Relaxed structures from a DFT study of the aqueous cleavage of the Ge-H bond of GeH(GeH3)(OH)-H (a cluster model of germanium) by HF2⁻; 3 further explicit waters

They can include metastable forms and fragments. Learned potentials proposed many of the starting structures.

The reactants' complex (2 F, 2 Ge, 13 H and 4 O atoms, charge -1, singlet), relaxed in B3LYP-D4 in a continuum of water:
21
pbc="F F F"
O -0.994 -0.007 0.283
Ge -1.457 -1.475 1.279
Ge 0.491 -2.934 1.377
H -2.68 -2.123 0.593
F 1.396 1.743 -2.619
F 0.935 3.197 -0.914
O -1.711 2.606 -0.365
O 0.293 -0.635 -2.038
O 1.211 1.457 1.216
H -0.559 -0.269 -0.57
H -1.866 -0.859 2.628
H 0.958 -3.262 -0.055
H 1.639 -2.228 2.124
H 0.152 -4.25 2.106
H 1.18 2.457 -1.803
H -1.577 1.672 -0.09
H -0.803 2.909 -0.575
H 0.742 0.212 -2.275
H 1.009 -1.243 -1.799
H 0.44 0.893 0.983
H 1.201 2.139 0.514

The products' complex (2 F, 2 Ge, 13 H and 4 O atoms, charge -1, singlet), relaxed in B3LYP-D4 in a continuum of water:
21
pbc="F F F"
O -0.572 1.394 0.525
Ge -0.762 0.934 -1.241
Ge 0.431 -1.066 -1.945
H -0.705 -2.602 2.407
F -2.321 -0.225 -0.76
F 0.71 2.142 -1.635
O -2.717 -0.098 1.836
O 1.655 0.143 1.522
O 3.083 1.581 -0.453
H -1.285 1.002 1.069
H -1.722 1.829 -2.039
H 0.65 -1.958 -0.706
H 1.798 -0.738 -2.575
H -0.417 -1.85 -2.966
H -2.25 -0.843 2.244
H -0.28 -2.044 2.11
H -2.699 -0.292 0.868
H 0.833 0.59 1.196
H 1.574 -0.768 1.2
H 2.731 1.041 0.286
H 2.267 1.826 -0.943

An intermediate (2 F, 2 Ge, 13 H and 4 O atoms, charge -1, singlet), relaxed in B3LYP-D4 in a continuum of water:
21
pbc="F F F"
O -1.06 -0.124 -1.925
Ge -1.395 0.169 0.113
Ge -0.213 -1.867 0.72
H -2.922 0.136 -0.064
F -1.618 0.601 2.081
F -1.876 1.572 -3.353
O 1.669 -0.055 -1.809
O 0.836 1.237 2.824
O 2.431 1.419 0.487
H 0.686 -0.116 -1.917
H -0.697 1.522 -0.065
H 1.193 -1.552 1.266
H -0.994 -2.617 1.821
H -0.063 -2.806 -0.495
H -1.512 0.787 -2.702
H 2.08 0.874 -0.251
H 1.958 -0.973 -1.693
H 1.169 0.493 3.348
H -0.099 0.992 2.604
H -1.39 -0.983 -2.231
H 1.817 1.292 1.242
